Relaxed structures from a DFT study of the reaction Hf(NMe2)4 → Hf(NMe2)3* + NMe2* (dissociative adsorption) on bare W(110)

They can include metastable forms and reference structures, such as a clean host or a free molecule. Learned potentials proposed many of the starting structures, and made any amorphous part.

A slab (C8H24HfN4W64), relaxed in r2SCAN+rVV10 with the first 32 atoms held:
101
Lattice="10.9511 0 0 -3.6504 10.3248 0 0 0 25" pbc="T T F"
W 0.913 1.291 6
W 3.65 1.291 6
W 6.388 1.291 6
W 9.126 1.291 6
W 0 3.872 6
W 2.738 3.872 6
W 5.475 3.872 6
W 8.213 3.872 6
W -0.913 6.453 6
W 1.825 6.453 6
W 4.563 6.453 6
W 7.301 6.453 6
W -1.825 9.034 6
W 0.913 9.034 6
W 3.65 9.034 6
W 6.388 9.034 6
W 0 0 8.235
W 2.738 0 8.235
W 5.476 0 8.235
W 8.213 0 8.235
W -0.913 2.581 8.235
W 1.825 2.581 8.235
W 4.563 2.581 8.235
W 7.301 2.581 8.235
W -1.825 5.162 8.235
W 0.913 5.162 8.235
W 3.65 5.162 8.235
W 6.388 5.162 8.235
W -2.738 7.744 8.235
W 0 7.744 8.235
W 2.738 7.744 8.235
W 5.475 7.744 8.235
W 0.908 1.291 10.464
W 3.666 1.278 10.487
W 6.367 1.306 10.495
W 9.107 1.3 10.483
W 0.005 3.87 10.472
W 2.753 3.861 10.481
W 5.492 3.861 10.487
W 8.212 3.872 10.471
W 1.829 6.449 10.472
W -0.913 6.454 10.476
W 4.561 6.457 10.464
W 7.3 6.458 10.472
W -1.83 9.034 10.472
W 0.913 9.035 10.471
W 3.635 9.049 10.483
W 6.386 9.036 10.467
W 8.206 0.005 12.607
W -0.895 2.584 12.617
W 1.793 2.576 12.626
W -1.812 5.172 12.617
W 0.908 5.165 12.635
W 3.644 5.194 12.627
W 6.403 5.198 12.599
W -0.005 7.728 12.617
W 2.741 7.726 12.617
W 8.206 7.749 12.642
W 5.484 7.763 12.624
W -0.942 10.298 12.599
W 7.285 10.311 12.624
W 4.562 2.582 12.765
W 7.322 2.618 12.801
W 1.798 10.293 12.801
H 1.919 2.971 14.841
H 3.306 4.938 14.839
N 4.049 2.942 14.974
H 9.825 2.399 15.132
N 7.713 2.667 15.082
H 2.851 8.009 15.125
N 1.885 9.907 15.082
H 2.643 1.364 15.201
H 5.063 4.796 15.202
H 8.895 0.908 15.31
Hf 5.804 1.703 15.31
H 6.954 4.643 15.326
H 3.939 9.388 15.31
H -0.232 9.957 15.326
C 2.745 2.43 15.384
C 4.093 4.342 15.383
H 8.705 4.516 15.396
H 0.477 8.351 15.397
C 8.903 1.967 15.575
C 2.945 9.021 15.573
C 7.768 4.011 15.68
C 0.637 9.403 15.681
H 2.536 2.631 16.443
H 3.831 4.473 16.441
H 9 2.078 16.664
H 2.871 8.888 16.661
H 7.72 3.947 16.776
H 0.682 9.471 16.777
H 7.294 0.65 17.272
N 5.564 1.873 17.361
H 3.914 3.043 17.914
C 6.626 1.122 18.005
C 4.722 2.471 18.366
H 6.236 0.311 18.64
H 7.261 1.76 18.64
H 4.266 1.711 19.02
H 5.288 3.153 19.019

A slab (C8H24HfN4W64), relaxed in r2SCAN+rVV10 with the first 32 atoms held:
101
Lattice="10.9511 0 0 -3.6504 10.3248 0 0 0 25" pbc="T T F"
W 0.913 1.291 6
W 3.65 1.291 6
W 6.388 1.291 6
W 9.126 1.291 6
W 0 3.872 6
W 2.738 3.872 6
W 5.475 3.872 6
W 8.213 3.872 6
W -0.913 6.453 6
W 1.825 6.453 6
W 4.563 6.453 6
W 7.301 6.453 6
W -1.825 9.034 6
W 0.913 9.034 6
W 3.65 9.034 6
W 6.388 9.034 6
W 0 0 8.235
W 2.738 0 8.235
W 5.476 0 8.235
W 8.213 0 8.235
W -0.913 2.581 8.235
W 1.825 2.581 8.235
W 4.563 2.581 8.235
W 7.301 2.581 8.235
W -1.825 5.162 8.235
W 0.913 5.162 8.235
W 3.65 5.162 8.235
W 6.388 5.162 8.235
W -2.738 7.744 8.235
W 0 7.744 8.235
W 2.738 7.744 8.235
W 5.475 7.744 8.235
W 0.908 1.292 10.47
W 3.651 1.291 10.471
W 6.373 1.302 10.488
W 9.111 1.301 10.481
W 0.003 3.87 10.465
W 2.756 3.864 10.483
W 5.496 3.856 10.497
W 8.198 3.884 10.487
W 4.577 6.438 10.482
W -0.907 6.453 10.473
W 1.827 6.451 10.467
W 7.3 6.452 10.471
W -1.825 9.034 10.477
W 0.914 9.03 10.472
W 3.652 9.03 10.463
W 6.384 9.038 10.471
W 0.005 0.002 12.636
W -0.876 2.587 12.621
W 1.805 2.578 12.613
W -1.794 5.181 12.603
W 0.926 5.172 12.63
W 3.653 5.158 12.608
W 0.007 7.738 12.641
W 2.727 7.725 12.621
W -2.732 7.758 12.615
W 5.471 7.76 12.617
W -0.925 10.319 12.619
W 1.808 10.292 12.598
W 4.573 10.294 12.629
W 4.538 2.551 12.807
W 7.311 2.578 12.766
W 6.413 5.189 12.791
H 8.558 0.22 14.784
N 7.78 2.2 14.982
H 9.908 2.21 15.04
N 4.148 2.546 15.071
N 6.361 5.593 15.105
H 5.438 7.512 15.058
H 6.79 0.321 15.158
H 3.038 0.76 15.329
C 7.755 0.787 15.344
H 2.088 3.021 15.333
Hf 6.061 3.477 15.316
H 9.147 3.792 15.316
H 3.154 4.414 15.302
H 8.487 5.561 15.271
H 4.318 6.164 15.309
H 7.769 7.165 15.301
H 4.783 0.534 15.369
C 9.041 2.729 15.51
C 3.084 3.38 15.648
C 7.627 6.124 15.635
C 5.318 6.521 15.551
C 3.983 1.213 15.669
H 8.039 0.628 16.393
H 9.12 2.55 16.592
H 5.388 6.716 16.629
H 3.131 3.355 16.746
H 7.635 6.114 16.733
H 3.955 1.282 16.764
H 6.209 1.262 17.391
N 6.144 3.377 17.401
H 6.006 5.411 17.932
C 6.25 2.102 18.085
C 6.112 4.43 18.392
H 7.192 2.02 18.652
H 5.431 1.963 18.808
H 7.029 4.443 19.003
H 5.268 4.3 19.088

A slab (C8H24HfN4W64), relaxed in r2SCAN+rVV10 with the first 32 atoms held:
101
Lattice="10.9511 0 0 -3.6504 10.3248 0 0 0 25" pbc="T T F"
W 0.913 1.291 6
W 3.65 1.291 6
W 6.388 1.291 6
W 9.126 1.291 6
W 0 3.872 6
W 2.738 3.872 6
W 5.475 3.872 6
W 8.213 3.872 6
W -0.913 6.453 6
W 1.825 6.453 6
W 4.563 6.453 6
W 7.301 6.453 6
W -1.825 9.034 6
W 0.913 9.034 6
W 3.65 9.034 6
W 6.388 9.034 6
W 0 0 8.235
W 2.738 0 8.235
W 5.476 0 8.235
W 8.213 0 8.235
W -0.913 2.581 8.235
W 1.825 2.581 8.235
W 4.563 2.581 8.235
W 7.301 2.581 8.235
W -1.825 5.162 8.235
W 0.913 5.162 8.235
W 3.65 5.162 8.235
W 6.388 5.162 8.235
W -2.738 7.744 8.235
W 0 7.744 8.235
W 2.738 7.744 8.235
W 5.475 7.744 8.235
W 0.916 1.285 10.474
W 3.653 1.294 10.49
W 6.372 1.303 10.484
W 9.121 1.288 10.472
W 0.022 3.856 10.49
W 2.755 3.861 10.484
W 5.478 3.876 10.46
W 8.224 3.873 10.465
W -0.909 6.448 10.475
W 1.824 6.447 10.472
W 4.561 6.463 10.465
W 7.299 6.451 10.475
W -1.837 9.017 10.45
W 0.906 9.036 10.474
W 6.382 9.036 10.475
W 3.628 9.05 10.49
W 7.335 2.585 12.619
W 10.017 2.574 12.617
W -1.816 5.166 12.641
W 0.906 5.157 12.631
W 3.643 5.198 12.619
W 6.413 5.198 12.581
W -0.004 7.73 12.629
W 2.739 7.722 12.617
W -2.727 7.758 12.631
W 5.476 7.755 12.641
W -0.937 10.291 12.617
W 4.56 10.317 12.632
W 7.289 10.316 12.629
W 4.603 2.64 12.709
W 1.797 2.536 12.838
W 1.792 10.283 12.838
H 6.753 2.085 14.943
N 1.554 2.457 15.011
N 4.807 2.921 14.97
H 3.364 4.472 14.966
N 1.8 10.027 15.01
Hf 3.548 1.149 15.093
H 0.749 0.48 15.194
H 7.432 0.5 15.244
H -0.455 1.786 15.25
H 1.643 4.592 15.241
H 1.837 7.908 15.245
H 0.204 8.609 15.194
H 6.69 3.815 15.326
H 5.014 4.993 15.338
C 6.185 2.852 15.475
C 4.28 4.192 15.489
C 0.567 1.5 15.554
C 1.227 8.776 15.552
C 1.209 3.71 15.714
H 0.121 3.854 15.687
H 3.594 9.145 15.692
C 3.095 10.122 15.716
H 6.229 2.614 16.549
H -1.859 9.021 16.456
H 4.05 4.144 16.564
H 1.204 8.808 16.648
H 0.607 1.488 16.65
H 6.607 0.087 16.768
H 1.526 3.679 16.766
N 2.992 0.352 16.906
C -1.46 9.554 17.322
H 4.155 1.927 17.685
H -0.877 8.835 17.919
H -2.312 9.869 17.945
C 3.544 1.077 18.027
H 4.197 0.447 18.653
H 2.762 1.493 18.683

A slab (C8H24HfN4W64), relaxed in r2SCAN+rVV10 with the first 32 atoms held:
101
Lattice="10.9511 0 0 -3.6504 10.3248 0 0 0 25" pbc="T T F"
W 0.913 1.291 6
W 3.65 1.291 6
W 6.388 1.291 6
W 9.126 1.291 6
W 0 3.872 6
W 2.738 3.872 6
W 5.476 3.872 6
W 8.213 3.872 6
W -0.913 6.453 6
W 1.825 6.453 6
W 4.563 6.453 6
W 7.301 6.453 6
W -1.825 9.034 6
W 0.913 9.034 6
W 3.65 9.034 6
W 6.388 9.034 6
W 0 0 8.235
W 2.738 0 8.235
W 5.476 0 8.235
W 8.213 0 8.235
W -0.913 2.581 8.235
W 1.825 2.581 8.235
W 4.563 2.581 8.235
W 7.301 2.581 8.235
W -1.825 5.162 8.235
W 0.913 5.162 8.235
W 3.65 5.162 8.235
W 6.388 5.162 8.235
W -2.738 7.744 8.235
W 0 7.744 8.235
W 2.738 7.744 8.235
W 5.476 7.744 8.235
W 0.928 1.278 10.487
W 3.629 1.305 10.494
W 6.369 1.3 10.483
W 9.121 1.291 10.464
W 0.015 3.86 10.48
W 2.754 3.861 10.487
W 5.475 3.871 10.471
W 8.219 3.87 10.471
W -0.909 6.449 10.471
W 1.823 6.457 10.463
W 4.562 6.458 10.472
W 7.3 6.453 10.476
W -1.825 9.035 10.471
W 0.897 9.049 10.483
W 3.648 9.036 10.467
W 6.383 9.034 10.472
W 5.467 0.006 12.608
W 7.319 2.585 12.616
W 10.007 2.576 12.626
W 0.906 5.193 12.627
W 3.665 5.198 12.6
W 6.401 5.172 12.617
W 9.122 5.164 12.634
W 0.003 7.725 12.616
W 5.468 7.748 12.642
W 8.208 7.728 12.617
W 2.746 7.763 12.623
W 4.547 10.312 12.624
W 7.272 10.298 12.6
W 1.824 2.582 12.764
W 4.584 2.617 12.802
W -0.94 10.291 12.802
H -0.814 2.978 14.842
H 0.57 4.936 14.84
N 1.315 2.941 14.973
H 7.091 2.394 15.128
N 4.978 2.663 15.082
H 0.103 8.002 15.129
N -0.852 9.906 15.082
H -0.096 1.367 15.197
H 2.329 4.797 15.196
H 6.16 0.904 15.306
Hf 3.069 1.701 15.309
H 4.221 4.639 15.33
H 1.2 9.374 15.306
H -2.968 9.96 15.329
C 0.01 2.432 15.382
C 1.36 4.342 15.382
H 5.971 4.51 15.402
H -2.262 8.354 15.403
C 6.17 1.962 15.573
C 0.205 9.015 15.573
C 5.033 4.005 15.684
C -2.099 9.406 15.684
H -0.199 2.631 16.442
H 1.103 4.474 16.441
H 6.269 2.073 16.661
H 0.135 8.886 16.662
H 4.983 3.939 16.78
H -2.054 9.477 16.78
H 4.56 0.645 17.276
N 2.831 1.871 17.36
H 1.18 3.043 17.908
C 3.892 1.119 18.006
C 1.987 2.47 18.362
H 3.499 0.309 18.642
H 4.526 1.758 18.641
H 1.529 1.712 19.017
H 2.552 3.154 19.016

A slab (C8H24HfN4W64), relaxed in r2SCAN+rVV10 with the first 32 atoms held:
101
Lattice="10.9511 0 0 -3.6504 10.3248 0 0 0 25" pbc="T T F"
W 0.913 1.291 6
W 3.65 1.291 6
W 6.388 1.291 6
W 9.126 1.291 6
W 0 3.872 6
W 2.738 3.872 6
W 5.475 3.872 6
W 8.213 3.872 6
W -0.913 6.453 6
W 1.825 6.453 6
W 4.563 6.453 6
W 7.301 6.453 6
W -1.825 9.034 6
W 0.913 9.034 6
W 3.65 9.034 6
W 6.388 9.034 6
W 0 0 8.235
W 2.738 0 8.235
W 5.476 0 8.235
W 8.213 0 8.235
W -0.913 2.581 8.235
W 1.825 2.581 8.235
W 4.563 2.581 8.235
W 7.301 2.581 8.235
W -1.825 5.162 8.235
W 0.913 5.162 8.235
W 3.65 5.162 8.235
W 6.388 5.162 8.235
W -2.738 7.744 8.235
W 0 7.744 8.235
W 2.738 7.744 8.235
W 5.475 7.744 8.235
W 0.899 1.293 10.462
W 3.637 1.297 10.49
W 6.377 1.297 10.484
W 9.11 1.302 10.48
W 5.487 3.846 10.472
W -0.01 3.873 10.486
W 2.745 3.863 10.479
W 8.204 3.873 10.482
W 1.828 6.45 10.46
W -0.911 6.451 10.472
W 4.568 6.451 10.477
W 7.325 6.459 10.476
W -1.828 9.039 10.47
W 0.914 9.035 10.466
W 3.657 9.031 10.476
W 6.385 9.032 10.47
W 10.931 0.008 12.617
W -0.888 2.587 12.616
W 0.945 5.197 12.616
W 3.663 5.205 12.617
W 6.393 5.155 12.636
W 0.024 7.749 12.608
W 2.738 7.75 12.64
W 8.182 7.76 12.622
W -0.915 10.292 12.606
W 1.82 10.304 12.62
W 4.564 10.293 12.621
W 1.825 2.621 12.706
W 4.523 2.551 12.73
W 5.471 7.734 12.663
W 7.278 2.544 12.785
W -1.788 5.189 12.779
N 3.097 2.539 14.489
H 3.107 0.4 14.771
H 3.153 4.638 14.914
N 7.421 2.356 15.103
Hf 7.337 4.489 15.149
N -1.729 5.485 15.075
H 8.206 7.364 15.107
C 2.911 1.341 15.324
H 9.525 2.089 15.257
H -0.971 7.461 15.297
H 5.342 2.281 15.418
C 3.062 3.672 15.43
H 8.585 0.622 15.481
H 6.143 0.707 15.503
H -0.418 3.871 15.498
H 0.345 5.462 15.48
C -1.865 6.87 15.55
H 1.896 1.304 15.733
C 8.599 1.703 15.688
C 6.242 1.772 15.759
C -0.567 4.914 15.77
H 4.873 6.65 15.867
H 2.112 3.696 15.98
H 3.626 1.315 16.158
H 3.885 3.606 16.155
H -2.004 6.896 16.641
N 6.227 5.275 16.662
H 8.621 1.84 16.781
C 5.198 6.272 16.839
H 6.318 1.859 16.854
H -0.68 5.003 16.862
H 4.319 5.859 17.359
H 5.558 7.123 17.438
H 7.479 3.973 17.755
C 6.664 4.702 17.919
H 5.859 4.158 18.439
H 7.059 5.461 18.612

A slab (C8H24HfN4W64), relaxed in r2SCAN+rVV10 with the first 32 atoms held:
101
Lattice="10.9511 0 0 -3.6504 10.3248 0 0 0 25" pbc="T T F"
W 0.913 1.291 6
W 3.65 1.291 6
W 6.388 1.291 6
W 9.126 1.291 6
W 0 3.872 6
W 2.738 3.872 6
W 5.475 3.872 6
W 8.213 3.872 6
W -0.913 6.453 6
W 1.825 6.453 6
W 4.563 6.453 6
W 7.301 6.453 6
W -1.825 9.034 6
W 0.913 9.034 6
W 3.65 9.034 6
W 6.388 9.034 6
W 0 0 8.235
W 2.738 0 8.235
W 5.476 0 8.235
W 8.213 0 8.235
W -0.913 2.581 8.235
W 1.825 2.581 8.235
W 4.563 2.581 8.235
W 7.301 2.581 8.235
W -1.825 5.162 8.235
W 0.913 5.162 8.235
W 3.65 5.162 8.235
W 6.388 5.162 8.235
W -2.738 7.744 8.235
W 0 7.744 8.235
W 2.738 7.744 8.235
W 5.475 7.744 8.235
W 0.911 1.292 10.472
W 3.626 1.284 10.476
W 6.383 1.292 10.476
W 9.123 1.294 10.46
W 0.01 3.871 10.486
W 2.747 3.871 10.482
W 5.464 3.898 10.471
W 8.205 3.88 10.479
W 1.842 6.441 10.481
W 4.574 6.446 10.484
W 7.315 6.447 10.489
W -0.899 6.45 10.462
W -1.823 9.03 10.47
W 0.915 9.036 10.471
W 3.644 9.037 10.476
W 6.386 9.033 10.466
W 7.288 2.539 12.618
W 10.005 2.547 12.616
W 4.559 2.588 12.634
W 0.888 5.157 12.615
W 0.019 7.736 12.617
W -2.735 7.776 12.605
W 2.738 7.774 12.621
W 5.48 7.763 12.62
W -0.882 10.309 12.623
W 4.563 10.317 12.64
W 7.276 10.319 12.607
W 5.48 0.008 12.663
W 9.126 5.124 12.706
W 6.427 5.192 12.73
W 1.787 2.554 12.778
W 3.673 5.196 12.787
N 7.854 5.209 14.488
H 7.839 7.348 14.77
H 7.8 3.111 14.916
H 2.736 0.381 15.12
N 1.722 2.26 15.078
Hf 3.616 3.241 15.147
N 3.532 5.377 15.104
H 0.961 0.285 15.294
H 1.428 5.645 15.256
C 8.037 6.408 15.323
C 7.892 4.078 15.43
H 5.611 5.452 15.423
H -0.353 2.288 15.472
H 0.414 3.877 15.491
H 4.81 7.026 15.5
H 2.368 7.113 15.476
C 1.853 0.876 15.555
C 2.354 6.032 15.686
H -1.899 6.448 15.732
C 0.559 2.835 15.766
C 4.71 5.962 15.76
H 6.14 1.136 15.858
H 8.843 4.054 15.978
H 7.071 4.146 16.158
H 7.322 6.432 16.157
H 1.98 0.85 16.648
N 4.74 2.461 16.656
C 5.805 1.502 16.83
H 2.331 5.898 16.78
H 0.666 2.747 16.859
H 4.631 5.878 16.855
H 6.67 1.947 17.348
H 5.477 0.64 17.431
H 3.44 3.709 17.759
C 4.275 3.003 17.917
H 5.06 3.561 18.452
H 3.899 2.221 18.595

A slab (C8H24HfN4W64), relaxed in r2SCAN+rVV10 with the first 32 atoms held:
101
Lattice="10.9511 0 0 -3.6504 10.3248 0 0 0 25" pbc="T T F"
W 0.913 1.291 6
W 3.65 1.291 6
W 6.388 1.291 6
W 9.126 1.291 6
W 0 3.872 6
W 2.738 3.872 6
W 5.475 3.872 6
W 8.213 3.872 6
W -0.913 6.453 6
W 1.825 6.453 6
W 4.563 6.453 6
W 7.301 6.453 6
W -1.825 9.034 6
W 0.913 9.034 6
W 3.65 9.034 6
W 6.388 9.034 6
W 0 0 8.235
W 2.738 0 8.235
W 5.476 0 8.235
W 8.213 0 8.235
W -0.913 2.581 8.235
W 1.825 2.581 8.235
W 4.563 2.581 8.235
W 7.301 2.581 8.235
W -1.825 5.162 8.235
W 0.913 5.162 8.235
W 3.65 5.162 8.235
W 6.388 5.162 8.235
W -2.738 7.744 8.235
W 0 7.744 8.235
W 2.738 7.744 8.235
W 5.475 7.744 8.235
W 0.913 1.291 10.47
W 3.63 1.309 10.485
W 6.375 1.301 10.485
W 9.114 1.298 10.474
W 0.016 3.857 10.485
W 2.729 3.867 10.495
W 5.478 3.864 10.495
W 8.223 3.875 10.467
W -0.898 6.448 10.483
W 1.829 6.452 10.476
W 4.571 6.46 10.452
W 7.303 6.455 10.468
W -1.828 9.029 10.47
W 0.91 9.039 10.469
W 3.65 9.033 10.465
W 6.393 9.038 10.474
W 9.992 2.572 12.611
W 6.392 5.193 12.62
W 9.11 5.158 12.617
W -2.736 7.738 12.642
W 2.749 7.741 12.622
W 5.462 7.733 12.631
W -0.02 7.778 12.627
W -0.917 10.309 12.618
W 1.817 10.308 12.598
W 4.557 10.301 12.623
W 7.291 10.304 12.606
W 7.286 2.541 12.708
W 3.666 5.197 12.652
W 1.833 2.535 12.769
W 4.585 2.65 12.78
W 0.896 5.214 12.765
N 6.063 2.541 14.507
H 5.735 0.443 14.863
H 6.215 4.645 14.901
N 0.776 5.538 15.001
H -0.425 2.29 15.09
N 1.697 2.361 15.066
Hf 2.56 4.316 15.097
H 2.061 7.234 15.184
H 0.314 7.613 15.17
H 2.96 0.654 15.343
H -0.811 4.167 15.311
C 6.15 1.34 15.355
C 6.31 3.675 15.413
H 0.373 0.759 15.452
H -1.239 5.863 15.542
C 1.076 6.884 15.515
H 7.187 1.11 15.626
C 0.437 1.847 15.599
H 3.742 2.19 15.615
C -0.447 5.114 15.7
C 2.786 1.66 15.76
H 7.318 3.611 15.841
H 4.662 6.636 15.939
H 5.568 3.702 16.223
H 5.574 1.477 16.282
H 1.064 6.89 16.614
H 0.342 2.061 16.676
N 3.518 5.077 16.741
H 2.583 1.572 16.836
H -0.276 5.027 16.784
C 4.439 6.179 16.906
H 5.391 5.851 17.354
H 4.021 6.954 17.567
H 2.444 3.662 17.88
C 3.203 4.448 18.006
H 4.084 3.975 18.472
H 2.795 5.168 18.731

A slab (C8H24HfN4W64), relaxed in r2SCAN+rVV10 with the first 32 atoms held:
101
Lattice="10.9511 0 0 -3.6504 10.3248 0 0 0 25" pbc="T T F"
W 0.913 1.291 6
W 3.65 1.291 6
W 6.388 1.291 6
W 9.126 1.291 6
W 0 3.872 6
W 2.738 3.872 6
W 5.476 3.872 6
W 8.213 3.872 6
W -0.913 6.453 6
W 1.825 6.453 6
W 4.563 6.453 6
W 7.301 6.453 6
W -1.825 9.034 6
W 0.913 9.034 6
W 3.65 9.034 6
W 6.388 9.034 6
W 0 0 8.235
W 2.738 0 8.235
W 5.476 0 8.235
W 8.213 0 8.235
W -0.913 2.581 8.235
W 1.825 2.581 8.235
W 4.563 2.581 8.235
W 7.301 2.581 8.235
W -1.825 5.162 8.235
W 0.913 5.162 8.235
W 3.65 5.162 8.235
W 6.388 5.162 8.235
W -2.738 7.744 8.235
W 0 7.744 8.235
W 2.738 7.744 8.235
W 5.476 7.744 8.235
W 0.911 1.289 10.469
W 3.655 1.28 10.471
W 6.384 1.307 10.456
W 9.128 1.286 10.474
W 0.003 3.869 10.462
W 2.751 3.868 10.488
W 5.463 3.879 10.483
W 8.218 3.877 10.465
W -0.912 6.451 10.468
W 1.823 6.459 10.499
W 4.54 6.468 10.495
W 7.298 6.455 10.466
W -1.811 9.024 10.478
W 0.926 9.01 10.481
W 3.646 9.037 10.48
W 6.391 9.039 10.469
W 0.015 0 12.63
W 2.77 0.021 12.625
W 8.22 0.007 12.632
W 5.499 0.054 12.629
W 1.792 2.565 12.611
W 7.307 2.573 12.614
W 10.032 2.578 12.64
W 0.905 5.136 12.612
W 9.129 5.148 12.605
W 6.413 5.168 12.613
W 5.5 7.753 12.62
W 8.192 7.752 12.609
W 4.588 2.61 12.731
W 3.624 5.11 12.745
W -0.035 7.725 12.762
W 2.785 7.737 12.82
N 4.185 3.849 14.504
H 6.009 4.957 14.82
H 2.257 3.037 14.942
N 3.011 7.873 15.045
N -0.34 7.827 15.06
Hf 1.308 9.192 15.089
H -2.333 8.61 15.216
H 4.317 9.551 15.201
C 5.369 4.197 15.31
H 0.11 5.771 15.305
H 5.12 7.966 15.305
C 3.203 3.28 15.446
H 2.041 6.035 15.423
H -1.086 9.817 15.372
H 5.99 3.327 15.532
H -1.574 6.194 15.574
C 4.211 8.53 15.584
C -1.324 8.764 15.631
C -0.542 6.535 15.726
H 3.596 2.363 15.903
H 3.735 6.096 15.898
C 2.805 6.669 15.861
H 6.779 1.324 16.081
H 2.959 3.995 16.243
H 5.068 4.66 16.261
H 4.161 8.581 16.68
H -1.37 8.673 16.724
H -0.355 6.615 16.808
N 1.731 10.261 16.791
H 2.529 6.931 16.897
C 6.317 1.013 17.021
H 5.826 1.891 17.47
H 7.12 0.706 17.711
H 0.501 8.93 17.872
C 1.133 9.813 18.032
H 4.151 0.262 18.495
H 1.898 9.529 18.77
